Relaxed structures: amorphous Ga67Zn19Zr14 oxide

A learned potential made each cell by melting and quenching, and DFT then relaxed it at 0 K.

A cell of the glass, with its volume free (Ga28O62Zn8Zr6), relaxed in r2SCAN+rVV10:
104
Lattice="10.9493 0 0 0 10.9493 0 0 0 10.9493" pbc="T T T"
Ga 10.557 4.391 0.154
Zr 8.348 7.398 0.238
O 8.659 10.874 0.256
O 9.464 5.76 0.484
Ga 10.523 10.14 0.584
O 1.808 6.314 0.749
Ga 3.739 0.436 0.805
O 7.521 2.32 1.047
O 1.165 3.58 1.002
O 5.611 0.191 1.087
O 4.251 8.653 1.054
O 0.068 0.808 1.282
Ga 9.202 1.516 1.368
O 9.915 8.603 1.426
O 7.252 8.511 1.502
Ga 3.026 7.464 1.646
Ga 6.175 1.778 2.22
Ga 1.848 4.913 2.228
Zn 5.656 9.29 2.181
O 3.028 0.691 2.436
Zn 1.331 1.638 2.546
O 4.947 3.086 2.482
Zn 0.062 7.446 2.512
O 1.797 8.401 2.625
Zn 8.453 9.57 2.6
O 9.865 2.831 2.654
O 3.382 5.951 2.75
O 0.243 5.567 2.902
O 8.935 0.414 2.961
O 8.203 5.509 3.128
Ga 9.702 4.561 3.317
O 2.068 3.472 3.527
O 6.128 0.689 3.677
Ga 3.901 2.977 3.924
O 4.966 9.1 3.956
Zn 4.162 10.871 3.952
Ga 9.796 1.562 4.109
Ga 4.032 6.151 4.477
O 5.83 6.58 4.549
O 10.881 8.213 4.453
Ga 1.804 8.54 4.458
O 7.881 9.185 4.492
O 0.641 1.542 4.611
Ga 7.353 5.528 4.716
Ga 6.243 8.348 5.021
O 2.43 10.148 5.003
Zn 7.28 0.287 5.133
O 3.778 1.515 5.072
O 10.084 3.892 5.07
Ga 0.993 3.527 5.163
O 4.165 4.406 5.152
O 2.94 7.364 5.346
Ga 9.287 8.192 5.279
O 8.805 1.396 5.638
O 7.325 3.866 5.584
O 8.323 6.697 5.782
O 1.436 5.134 6.127
Zr 1.962 0.722 6.158
O 2.099 2.795 6.549
Ga 8.935 3.053 6.477
O 6.061 0.091 6.669
Zn 4.749 1.421 6.772
Ga 3.2 4.293 6.766
O 6.4 8.332 6.872
O 9.273 8.749 7.016
Ga 6.48 3.937 7.215
Zn 2.97 7.452 7.297
O 10.495 3.257 7.547
O 0.823 10.6 7.509
O 4.838 3.144 7.722
O 3.875 5.733 7.655
O 6.477 5.697 7.656
Ga 5.488 9.694 7.743
O 3.242 0.65 7.787
Zr 0.215 5.29 7.756
Zr 7.917 7.232 7.925
O 7.88 3.15 8.106
O 9.39 5.932 8.105
O 3.872 8.904 8.179
O 1.432 6.824 8.457
Zr 10.051 9.881 8.458
O 9.316 0.706 8.589
Ga 10.41 2.101 8.973
Ga 1.969 0.034 9.087
Zr 5.214 5.682 9.285
O 1.19 1.738 9.523
O 8.905 8.424 9.537
O 6.42 1.451 9.621
Ga 4.93 2.612 9.61
O 0.771 4.551 9.622
O 5.967 9.61 9.597
O 3.372 4.428 9.865
Ga 2.265 6.024 9.922
O 6.874 6.823 9.875
O 0.481 9.861 9.976
Ga 7.632 2.878 10.05
O 6.098 4.016 10.103
O 3.914 7.002 10.113
Ga 4.236 8.858 10.093
Ga 2.129 3.115 10.377
O 3.086 10.32 10.408
O 9.528 2.899 10.479
Ga 6.877 10.889 10.608
O 3.635 2.011 10.732

A cell of the glass, with its volume free (Ga28O62Zn8Zr6), relaxed in r2SCAN+rVV10:
104
Lattice="10.7565 0 0 0 10.7565 0 0 0 10.7565" pbc="T T T"
O 3.431 8.894 0.046
Ga 2.543 2.497 0.103
Ga 9.624 4.883 0.172
Ga 10.498 9.441 0.23
O 1.635 4.111 0.277
O 8.112 5.941 0.281
Zn 4.032 0.017 0.436
Zn 5.889 2.927 0.502
O 10.339 0.486 0.619
O 6.256 7.82 0.831
O 2.307 0.824 0.907
Ga 8.084 7.659 0.99
O 5.522 4.81 1.092
Ga 2.452 7.546 1.192
O 0.781 8.425 1.427
Ga 9.116 2.139 1.505
O 7.583 3.169 1.656
O 10.428 5.205 1.829
O 5.281 10.489 1.9
Ga 0.971 0.829 2.15
O 2.883 3.348 2.148
Zn 3.948 5.082 2.084
Ga 5.373 8.669 2.174
O 0.026 2.421 2.377
Ga 1.158 4.123 2.397
O 2.294 6.035 2.503
O 3.705 8.07 2.523
O 8.934 8.362 2.461
O 8.156 0.788 2.608
O 5.366 2.38 2.768
Ga 6.331 0.803 2.931
O 7.761 6.077 3.144
Ga 0.003 8.45 3.12
Ga 3.582 2.186 3.335
Zr 6.772 4.188 3.27
O 0.03 10.367 3.267
Ga 9.509 5.429 3.392
O 2.384 0.808 3.519
O 5.119 5.357 3.709
O 6.453 8.783 3.662
Ga 9.14 0.114 3.985
Ga 2.933 7.166 4.039
O 8.877 3.877 4.117
Ga 8.013 7.781 4.095
O 10.16 6.954 4.23
O 1.581 8.485 4.224
O 0.954 4.016 4.335
Ga 2.102 10.2 4.691
O 6.031 0.507 4.768
O 3.672 2.972 4.998
O 8.829 9.324 4.983
O 6.504 3.451 5.132
Ga 5.466 9.425 5.083
O 4.384 7.692 5.15
Ga 5.439 6.156 5.339
O 9.509 1.144 5.47
O 2.129 6.175 5.456
O 7.15 6.958 5.649
O 3.767 10.168 5.563
Zr 10.046 3.162 5.657
Ga 0.396 6.751 5.833
Zr 5.376 2.106 5.96
Zr 2.372 4.197 5.979
O 1.144 10.552 6.193
O 10.501 5.131 6.434
O 1.123 2.697 6.555
O 4.548 5.121 6.583
Zr 9.936 10.052 6.721
O 10.572 8.074 6.928
O 5.764 9.042 6.938
Ga 3.884 9.141 7.118
Ga 7.302 7.966 7.237
O 3.731 1.885 7.374
O 8.902 3.319 7.439
O 6.37 1.678 7.633
Zr 1.862 1.108 7.669
Zn 9.113 5.21 7.802
O 8.318 9.426 7.807
O 3.134 7.654 7.86
O 10.485 0.618 8.132
O 2.463 4.838 8.122
Ga 3.948 5.984 8.096
O 8.098 6.729 8.328
O 2.984 10.185 8.394
Ga 7.665 2.571 8.592
Zn 4.877 1.022 8.79
Zn 9.792 7.687 8.824
O 5.294 6.519 9.268
Ga 2.299 8.55 9.323
O 1.384 1.987 9.421
O 10.418 5.68 9.429
O 0.515 8.924 9.408
Zn 7.594 10.228 9.463
O 6.728 3.807 9.584
Ga 1.464 5.237 9.619
O 8.313 1.23 9.699
Ga 10.264 1.539 9.729
O 5.669 10.189 9.673
Zn 5.202 8.352 9.969
Ga 6.424 5.472 10.336
O 2.271 6.771 10.251
O 4.353 1.998 10.474
O 8.821 8.798 10.467
O 9.677 3.087 10.668

A cell of the glass, with its volume free (Ga28O60Zn8Zr5), relaxed in r2SCAN+rVV10:
101
Lattice="10.7206 0 0 0 10.7206 0 0 0 10.7206" pbc="T T T"
O 9.481 3.288 0.021
O 6.673 2.828 0.11
O 5.666 10.541 0.286
O 2.099 2.379 0.371
O 2.58 10.154 0.373
Ga 9.749 7.796 0.513
O 5.898 5.39 0.656
Ga 6.754 7.098 0.686
Ga 4.051 5.791 0.809
Ga 0.478 3.281 0.853
O 0.885 7.451 0.852
O 8.022 0.723 0.972
O 3.826 7.64 1.147
O 10.367 9.709 1.164
Ga 1.472 9.125 1.339
Zr 8.231 2.732 1.647
O 8.422 7.013 1.581
O 10.403 1.755 1.903
Ga 6.698 10.314 1.883
O 6.234 8.421 1.951
Zn 2.876 2.762 2.085
O 3.553 4.68 2.216
O 1.126 3.754 2.636
O 9.303 4.167 2.594
O 8.272 9.678 2.898
O 6.685 3.196 2.971
Ga 4.283 7.786 2.954
Zr 10.033 10.692 3.03
Zn 5.382 4.515 3.062
O 1.402 9.754 3.082
Ga 7.71 7.937 3.185
O 5.994 0.518 3.324
O 5.547 6.458 3.383
Ga 1.862 5.34 3.458
O 8.701 1.66 3.596
O 0.304 6.455 3.551
O 3.404 1.956 3.736
Ga 10.378 2.816 3.701
O 2.741 6.982 3.73
Zn 2.946 0.115 3.76
Ga 9.545 5.449 3.883
O 4.058 9.318 3.883
Ga 6.959 1.802 4.277
O 8.158 6.509 4.319
O 0.466 1.212 4.437
O 10.085 9.145 4.636
Zr 1.254 8.129 4.687
Zn 5.634 10.025 4.81
O 6.853 8.436 4.948
Ga 3.429 3.237 5.069
O 1.991 4.344 5.073
O 4.819 4.566 5.122
O 9.856 4.067 5.181
Zr 6.236 6.393 5.297
O 7.525 0.22 5.71
O 6.312 2.35 5.93
O 1.848 9.742 6.039
Ga 0.736 0.507 6.131
Zr 8.598 9.28 6.055
O 0.926 7.007 6.186
O 7.138 4.923 6.307
Zn 0.751 3.841 6.448
O 4.707 10.352 6.518
O 3.783 2.689 6.784
Ga 5.501 3.803 6.752
O 5.168 7.191 6.793
Ga 8.685 4.267 6.998
O 9.954 10.529 7.052
Ga 7.236 1.258 7.23
O 0.752 2.048 7.209
O 8.709 2.451 7.234
O 9.005 7.582 7.232
Ga 4.127 1.062 7.549
Ga 5.354 8.925 7.497
O 10.353 4.934 7.749
Ga 10.651 6.862 7.7
O 7.14 9.217 7.731
Zn 2.346 9.125 7.914
Ga 9.929 1.389 8.163
O 5.759 1.418 8.425
O 5.229 4.533 8.432
O 2.735 0.36 8.516
Zn 4.668 6.476 8.601
O 1.229 7.692 8.763
Ga 8.017 7.908 8.818
O 4.074 8.554 8.793
O 8.008 4.63 8.856
O 8.216 0.762 9.056
O 6.484 7.194 9.593
O 0.067 0.766 9.726
Ga 9.683 4.823 9.67
O 9.54 6.708 9.672
Ga 6.455 4.34 9.787
O 3.291 5.845 9.884
Ga 1.91 0.852 10.082
Ga 6.625 1.112 10.077
Ga 1.582 6.469 10.121
O 8.626 8.968 10.23
O 0.699 4.875 10.458
Ga 9.293 10.665 10.51
Zn 4.28 9.238 10.609

A cell of the glass, with its volume free (Ga26O58Zn7Zr6), relaxed in r2SCAN+rVV10:
97
Lattice="10.7015 0 0 0 10.7015 0 0 0 10.7015" pbc="T T T"
O 2.533 10.662 0.161
Zr 3.945 1.603 0.337
O 7.338 4.823 0.345
O 5.534 2.752 0.484
Zn 10.609 5.606 0.549
O 5.99 7.973 0.618
Zn 0.722 2.712 0.746
Zn 4.475 6.851 0.967
O 8.69 7.742 0.951
Zr 7.371 2.907 1.22
O 4.929 10.505 1.156
O 2.787 3.138 1.316
O 9.977 3.976 1.289
Zn 10.433 8.796 1.546
O 2.99 5.634 1.694
Zn 8.064 5.819 1.846
O 0.491 6.954 1.755
Ga 3.087 9.863 1.772
Ga 7.228 8.431 1.929
O 8.738 1.685 2.218
O 3.682 8.158 2.224
O 0.559 1.914 2.572
O 1.468 9.379 2.555
O 3.449 0.851 2.657
O 6.934 10.019 2.772
O 7.944 4.099 2.937
Ga 3.227 4.225 2.921
Zr 2.005 7.188 2.949
Ga 5.394 0.436 2.995
O 6.195 2.112 2.95
Ga 9.825 3.127 2.965
O 7.235 7.032 3.133
O 9.665 9.709 3.071
Ga 8.406 0.291 3.366
Ga 1.993 1.532 3.586
O 4.882 4.571 3.766
Ga 6.477 3.63 4.093
Ga 0.439 9.681 4.202
O 2.53 3.122 4.285
O 2.477 5.633 4.325
O 10.425 3.924 4.549
O 1.01 7.901 4.599
O 5.107 10.652 4.8
O 1.511 0.359 4.944
Ga 7.175 6.868 4.959
O 8.123 0.702 5.109
O 7.327 4.989 5.336
Ga 4.123 5.452 5.286
Ga 1.487 4.148 5.538
O 9.048 6.705 5.547
O 5.233 6.875 5.45
Zn 5.02 8.833 5.607
O 6.108 2.907 5.785
Ga 9.403 4.888 5.783
O 10.016 9.49 5.766
Ga 10.518 7.684 5.988
O 7.004 8.517 6.034
Ga 5.562 1.198 6.078
O 3.285 9.146 6.359
Ga 2.558 0.174 6.454
O 0.45 5.398 6.596
O 3.224 4.562 6.672
Zr 8.388 10.208 6.669
O 3.813 1.486 6.779
O 1.283 2.748 6.965
Ga 7.029 4.11 7.01
O 8.869 3.706 7.147
O 6.696 0.637 7.446
Zn 10.218 2.348 7.62
Ga 3.046 2.957 7.647
O 0.69 7.904 7.557
Ga 6.781 7.635 7.743
Ga 2.459 8.525 7.876
O 9.412 0.628 8.031
O 6.796 5.823 8.064
O 1.89 10.341 8.141
O 8.389 8.478 8.199
O 6.055 3.455 8.475
Zr 0.976 6.078 8.505
O 5.388 8.528 8.509
Ga 6.463 1.737 8.953
O 2.604 7.149 9.036
O 5.025 0.719 9.485
O 3.233 2.879 9.468
Ga 6.164 4.953 9.635
O 10.087 6.588 9.613
Ga 1.105 10.698 9.743
Ga 9.14 8.192 9.848
Ga 9.136 0.57 9.907
O 0.125 1.552 10.022
O 1.327 4.738 10.038
O 7.915 1.981 10.104
Zr 5.838 9.614 10.098
O 4.554 5.48 10.279
O 10.366 9.619 10.337
O 7.751 10.023 10.299
Ga 3.043 4.499 10.658

A cell of the glass, with its volume free (Ga28O62Zn8Zr6), relaxed in r2SCAN+rVV10:
104
Lattice="10.7373 0 0 0 10.7373 0 0 0 10.7373" pbc="T T T"
Zn 9.071 6.892 0.035
Zn 6.123 8.62 0.13
O 3.918 8.98 0.137
O 10.332 9.013 0.124
Ga 9.85 0.081 0.256
O 5.019 3.914 0.546
O 3.092 5.503 0.552
O 2.284 2.654 0.722
O 5.499 6.838 0.721
Zr 6.645 5.047 0.821
O 1.575 7.528 0.797
O 10.321 2.631 0.854
Ga 3.551 7.286 0.882
O 8.258 0.62 0.986
Ga 1.212 5.547 1.029
O 5.37 0.85 1.088
O 10.173 5.803 1.297
Zn 4.135 2.28 1.539
Ga 8.543 2.593 1.495
O 0.474 0.116 1.63
O 7.871 6.934 1.651
Ga 0.708 8.887 1.763
Zn 4.169 10.126 1.786
Ga 1.034 1.935 1.923
O 6.136 9.22 1.931
Ga 6.814 0.313 2.297
O 8.087 4.318 2.327
Zn 3.832 4.958 2.531
O 1.877 4.814 2.696
O 2.42 9.303 2.721
O 5.856 5.336 2.815
O 3.951 7.086 2.759
Zr 6.22 7.342 2.844
O 7.339 2.035 2.887
Ga 9.284 6.168 2.878
O 2.642 1.385 2.953
O 10.252 8.102 2.971
O 4.645 3.202 3.262
O 5.192 0.229 3.648
O 0.169 2.419 3.598
O 7.811 9.887 3.838
Ga 1.808 10.676 3.763
Zr 6.675 3.748 3.915
Ga 1.059 4.02 4.128
O 7.898 6.651 4.226
Zn 3.154 8.079 4.173
Ga 9.515 9.282 4.157
O 10.331 5.266 4.292
O 0.08 10.587 4.438
Zr 4.013 1.843 4.661
O 5.347 8.167 4.671
Ga 6.158 9.859 4.75
O 3.004 0.075 5.199
O 2.497 3.31 5.166
Ga 10.491 1.533 5.284
O 5.918 2.295 5.316
O 8.162 3.317 5.332
O 5.632 5.203 5.625
Ga 9.538 4.401 5.743
O 2.017 8.447 5.681
O 9.719 8.311 5.785
Ga 8.42 7.01 5.981
O 0.177 3.244 6.108
Ga 5.538 6.951 6.153
O 6.485 10.522 6.383
O 9.154 0.983 6.492
Ga 0.547 7.805 6.592
Zr 7.277 1.783 6.699
Ga 2.186 10.096 6.722
O 1.005 0.868 6.763
O 3.883 2.159 6.832
O 7.04 7.791 6.848
Ga 1.913 2.622 6.877
Zn 5.047 3.995 7.03
O 9.182 5.678 6.995
O 1.14 6.096 7.141
O 4.203 7.474 7.275
O 6.817 3.474 7.796
Ga 2.877 6.32 7.81
Ga 7.12 9.482 7.836
Ga 10.151 0.027 7.887
O 0.732 9.233 7.9
O 3.5 10.258 8.039
Ga 4.519 1.059 8.197
O 3.713 4.777 8.226
O 6.397 0.94 8.469
Ga 10.657 5.384 8.495
O 8.746 9.762 8.513
O 1.784 2.772 8.679
O 9.723 3.756 8.694
Ga 4.045 8.719 8.931
Ga 7.954 4.123 9.056
O 2.516 7.594 9.118
O 5.888 8.921 9.065
O 10.218 7 9.196
O 10.451 0.98 9.477
O 4.335 2.158 9.608
Ga 0.812 8.172 9.682
Ga 0.242 2.811 9.786
O 7.642 5.725 9.876
Zr 3.192 3.8 10.012
O 1.046 4.73 9.982
Zn 6.197 1.761 10.288
O 7.55 3.141 10.655

A cell of the glass, with its volume free (Ga28O62Zn8Zr6), relaxed in r2SCAN+rVV10:
104
Lattice="10.9226 0 0 0 10.9226 0 0 0 10.9226" pbc="T T T"
Zr 1.795 1.98 0.137
O 3.301 3.549 0.124
O 6.967 2.934 0.211
O 2.807 8.096 0.307
O 5.496 0.499 0.389
O 10.5 6.614 0.695
O 10.313 9.54 0.658
Zn 1.587 9.675 0.717
Ga 0.643 5.13 0.769
O 9.177 1.831 1.295
Ga 6.791 4.455 1.275
O 0.278 3.413 1.358
O 5.513 8.489 1.497
Ga 4.724 10.132 1.512
O 0.867 0.576 1.641
O 8.353 7.468 1.641
Zr 7.098 1.24 1.662
O 2.204 5.458 1.752
O 8.142 10.497 1.783
Ga 2.658 7.263 1.941
O 2.739 2.245 2.038
Ga 3.424 3.978 1.962
Ga 10.21 8 1.954
Ga 9.992 0.042 2.073
O 5.174 4.779 2.087
O 8.412 4.675 2.212
O 3.063 10.146 2.216
O 1.139 8.189 2.423
Zn 7.197 8.921 2.377
Zr 9.725 3.186 2.825
O 5.773 0.096 2.878
Ga 2.325 0.744 2.996
O 7.492 2.487 3.221
Zn 8.064 6.29 3.271
O 10.033 9.44 3.305
O 3.626 7.073 3.535
O 9.871 1.267 3.617
Ga 4.781 5.594 3.773
O 3.536 4.162 3.922
O 9.823 6.929 3.941
Zn 1.002 9.27 4
O 0.018 4.112 4.28
O 6.404 6.293 4.278
O 7.358 8.835 4.342
O 3.578 1.022 4.445
Ga 5.025 10.807 4.531
O 1.204 0.266 4.567
Ga 1.91 4.044 4.803
Ga 9.116 8.679 4.816
Zn 7.588 1.707 4.91
O 4.628 9.163 5.182
Ga 10.391 0.667 5.297
Ga 2.896 7.322 5.297
Ga 5.967 7.903 5.257
O 1.754 5.779 5.368
Zr 10.642 5.971 5.574
O 1.408 8.359 5.612
O 6.072 0.941 5.704
Ga 2.412 0.971 5.89
O 9.969 9.942 5.939
O 9.163 1.895 6.029
O 1.84 2.736 6.096
O 4.473 6.687 6.056
O 8.814 5.03 6.25
O 9.365 7.554 6.353
O 6.794 7.798 7.011
Ga 9.08 3.394 7.052
O 3.553 0.346 7.248
O 0.992 0.601 7.322
Ga 5.264 0.994 7.326
Ga 8.064 6.404 7.388
Zr 0.057 8.685 7.401
O 0.377 6.599 7.522
O 10.777 3.907 7.652
Ga 5.043 6.371 7.798
Ga 0.961 2.427 7.892
O 6.53 5.316 7.929
O 6.093 10.587 8.341
O 1.941 8.891 8.372
Ga 6.501 8.849 8.518
Ga 2.288 10.683 8.527
O 8.205 2.913 8.555
O 3.516 5.792 8.646
O 5.54 2.199 8.701
O 9.978 9.51 8.794
O 2.432 2.654 8.937
Ga 10.637 5.439 8.856
O 9.055 6.527 8.978
Zn 6.57 3.841 9.145
O 5.062 7.794 9.104
Zn 2.962 7.586 9.412
Ga 2.846 4.361 9.467
Ga 6.356 0.875 9.741
O 0.108 1.946 9.736
O 1.217 5.173 9.919
O 7.512 8.672 10.044
O 8.142 0.633 10.19
O 2.372 0.171 10.301
Zr 9.247 2.559 10.298
Ga 8.977 9.818 10.276
O 9.566 4.539 10.399
O 6.907 5.754 10.863
Ga 8.743 6.277 10.881
Zn 6.004 7.492 10.904
